Relaxed structures: F-43m CdSe(110) on F-43m CuCl(110)

3 cells of CdSe(110) on 4 of CuCl(110), with [1-1-2] along [1-10]; the film is strained by +0.7% and +0.7% in the plane and −0.7% along its normal. The learned potential PET-MAD placed the film on the substrate, for up to three pairs of terminations. DFT then relaxed up to 6 Å on each side of the interface, with the rest of the substrate held and the rest of the film rigid, and the same atoms of each slab alone.

The interface (33 Cd, 48 Cl, 48 Cu and 33 Se atoms), relaxed in r2SCAN+rVV10:
162
Lattice="7.5365 0 0 0 10.6583 0 0 0 60.48" pbc="T T F"
Cl 0.012 3.621 7.897
Cl 3.78 3.621 7.897
Cl 0.012 8.95 7.897
Cl 3.78 8.95 7.897
Cu 1.899 2.866 8.962
Cu 5.667 2.866 8.962
Cu 1.899 8.195 8.962
Cu 5.667 8.195 8.962
Cu 0.015 4.483 9.934
Cu 3.783 4.483 9.934
Cu 0.015 9.812 9.934
Cu 3.783 9.812 9.934
Cl 1.891 0.84 10.037
Cl 5.659 0.84 10.037
Cl 1.891 6.169 10.037
Cl 5.659 6.169 10.037
Cu 1.88 2.542 11.504
Cu 5.648 2.542 11.504
Cu 1.88 7.871 11.504
Cu 5.648 7.871 11.504
Cl 3.767 3.783 12.069
Cl 7.536 3.783 12.069
Cl 3.767 9.112 12.069
Cl 7.536 9.112 12.069
Cu 0 0 13.758
Cu 3.768 0 13.758
Cl 1.884 1.332 13.758
Cl 5.652 1.332 13.758
Cu 0 5.329 13.758
Cu 3.768 5.329 13.758
Cl 1.884 6.661 13.758
Cl 5.652 6.661 13.758
Cu 1.884 2.665 15.642
Cu 5.652 2.665 15.642
Cl 0 3.997 15.642
Cl 3.768 3.997 15.642
Cu 1.884 7.994 15.642
Cu 5.652 7.994 15.642
Cl 0 9.326 15.642
Cl 3.768 9.326 15.642
Cu 0 0 17.526
Cu 3.768 0 17.526
Cl 1.884 1.332 17.526
Cl 5.652 1.332 17.526
Cu 0 5.329 17.526
Cu 3.768 5.329 17.526
Cl 1.884 6.661 17.526
Cl 5.652 6.661 17.526
Cu 1.884 2.665 19.41
Cu 5.652 2.665 19.41
Cl 0 3.997 19.41
Cl 3.768 3.997 19.41
Cu 1.884 7.994 19.41
Cu 5.652 7.994 19.41
Cl 0 9.326 19.41
Cl 3.768 9.326 19.41
Cu 0 0 21.294
Cu 3.768 0 21.294
Cl 1.884 1.332 21.294
Cl 5.652 1.332 21.294
Cu 0 5.329 21.294
Cu 3.768 5.329 21.294
Cl 1.884 6.661 21.294
Cl 5.652 6.661 21.294
Cu 1.884 2.665 23.178
Cu 5.652 2.665 23.178
Cl 0 3.997 23.178
Cl 3.768 3.997 23.178
Cu 1.884 7.994 23.178
Cu 5.652 7.994 23.178
Cl 0 9.326 23.178
Cl 3.768 9.326 23.178
Cl 1.789 1.176 24.937
Cl 5.734 1.248 24.992
Cl 5.595 6.542 24.988
Cl 1.7 6.566 24.968
Cu 3.777 0.086 25.202
Cu 7.144 4.914 25.254
Cu 3.592 5.428 25.347
Cu 7.481 10.387 25.26
Cu 6.13 2.827 26.655
Cl 3.969 3.741 26.872
Cl 7.491 8.887 26.931
Cl 3.74 9.209 26.865
Cu 2.447 2.069 26.954
Cl 0.564 3.872 26.985
Cu 2.005 7.471 27.013
Cu 5.353 7.706 27.167
Cu 3.622 5.84 27.914
Cl 5.888 1.182 28.449
Cu 1.198 5.426 28.547
Cl 5.898 5.924 28.465
Cl 1.513 0.801 28.579
Cu 3.736 0.95 28.812
Cu 6.418 9.624 28.831
Cl 2.401 7.306 29.271
Se 0.919 4.555 30.798
Se 6.126 8.525 30.853
Cd 1.064 1.956 31.009
Cd 6.217 5.896 31.102
Se 3.558 1.214 31.216
Cd 3.708 9.304 31.382
Cd 2.174 5.519 32.912
Se 4.75 4.857 33.027
Se 2.167 8.187 33.139
Cd 7.279 9.265 33.114
Se 7.284 1.225 33.155
Cd 4.855 2.216 33.225
Se 0.987 4.784 35.197
Cd 6.012 5.668 35.232
Se 5.992 8.321 35.229
Cd 3.487 9.192 35.227
Se 3.502 1.195 35.27
Cd 1.038 2.143 35.277
Se 7.255 1.212 37.375
Cd 4.759 2.11 37.376
Se 4.742 4.765 37.375
Cd 2.247 5.663 37.376
Se 2.23 8.317 37.375
Cd 7.271 9.216 37.376
Se 3.486 1.212 39.522
Cd 0.991 2.11 39.523
Se 0.974 4.765 39.522
Cd 6.015 5.663 39.523
Se 5.998 8.317 39.522
Cd 3.503 9.216 39.523
Se 7.255 1.212 41.668
Cd 4.759 2.11 41.669
Se 4.742 4.765 41.668
Cd 2.247 5.663 41.669
Se 2.23 8.317 41.668
Cd 7.271 9.216 41.669
Se 3.486 1.212 43.815
Cd 0.991 2.11 43.816
Se 0.974 4.765 43.815
Cd 6.015 5.663 43.816
Se 5.998 8.317 43.815
Cd 3.503 9.216 43.816
Se 7.255 1.212 45.961
Cd 4.759 2.11 45.962
Se 4.742 4.765 45.961
Cd 2.247 5.663 45.962
Se 2.23 8.317 45.961
Cd 7.271 9.216 45.962
Se 3.523 1.236 48.136
Cd 1.024 2.131 48.053
Se 1.011 4.788 48.136
Cd 6.048 5.684 48.053
Se 6.035 8.341 48.136
Cd 3.536 9.237 48.053
Se 7.271 1.225 50.199
Se 4.758 4.777 50.199
Se 2.246 8.33 50.199
Cd 4.774 2.122 50.356
Cd 2.262 5.675 50.356
Cd 7.286 9.227 50.356
Cd 1.384 2.39 51.84
Cd 6.408 5.943 51.84
Cd 3.896 9.496 51.84
Se 3.623 1.309 52.562
Se 1.111 4.862 52.562
Se 6.135 8.415 52.562

The strained slab of F-43m CdSe(110) alone (33 Cd and 33 Se atoms), relaxed in r2SCAN+rVV10:
66
Lattice="7.5365 0 0 0 10.6583 0 0 0 35.84" pbc="T T F"
Se 3.607 1.287 7.028
Se 1.094 4.839 7.03
Se 6.117 8.391 7.029
Cd 1.369 2.369 7.746
Cd 6.393 5.92 7.746
Cd 3.879 9.473 7.745
Cd 4.759 2.112 9.23
Cd 2.247 5.664 9.231
Cd 7.272 9.217 9.23
Se 7.257 1.214 9.388
Se 4.744 4.766 9.389
Se 2.232 8.319 9.389
Se 3.503 1.231 11.447
Se 0.991 4.783 11.447
Se 6.016 8.336 11.447
Cd 1.003 2.125 11.534
Cd 6.028 5.678 11.534
Cd 3.516 9.231 11.534
Se 7.23 1.208 13.625
Cd 4.735 2.107 13.626
Se 4.718 4.761 13.625
Cd 2.222 5.66 13.626
Se 2.206 8.314 13.625
Cd 7.247 9.212 13.626
Se 3.462 1.208 15.771
Cd 0.966 2.107 15.773
Se 0.95 4.761 15.771
Cd 5.991 5.66 15.773
Se 5.974 8.314 15.771
Cd 3.479 9.212 15.773
Se 7.23 1.208 17.918
Cd 4.735 2.107 17.919
Se 4.718 4.761 17.918
Cd 2.222 5.66 17.919
Se 2.206 8.314 17.918
Cd 7.247 9.212 17.919
Se 3.462 1.208 20.064
Cd 0.966 2.107 20.066
Se 0.95 4.761 20.064
Cd 5.991 5.66 20.066
Se 5.974 8.314 20.064
Cd 3.479 9.212 20.066
Se 7.23 1.208 22.211
Cd 4.735 2.107 22.212
Se 4.718 4.761 22.211
Cd 2.222 5.66 22.212
Se 2.206 8.314 22.211
Cd 7.247 9.212 22.212
Cd 0.999 2.128 24.303
Cd 6.024 5.681 24.303
Cd 3.511 9.233 24.303
Se 3.499 1.232 24.386
Se 0.987 4.785 24.386
Se 6.011 8.338 24.386
Se 7.246 1.221 26.449
Se 4.734 4.774 26.449
Se 2.222 8.327 26.449
Cd 4.75 2.118 26.606
Cd 2.237 5.671 26.606
Cd 7.262 9.224 26.606
Cd 1.359 2.387 28.09
Cd 6.384 5.94 28.09
Cd 3.871 9.492 28.09
Se 3.598 1.306 28.812
Se 1.086 4.859 28.812
Se 6.11 8.411 28.812
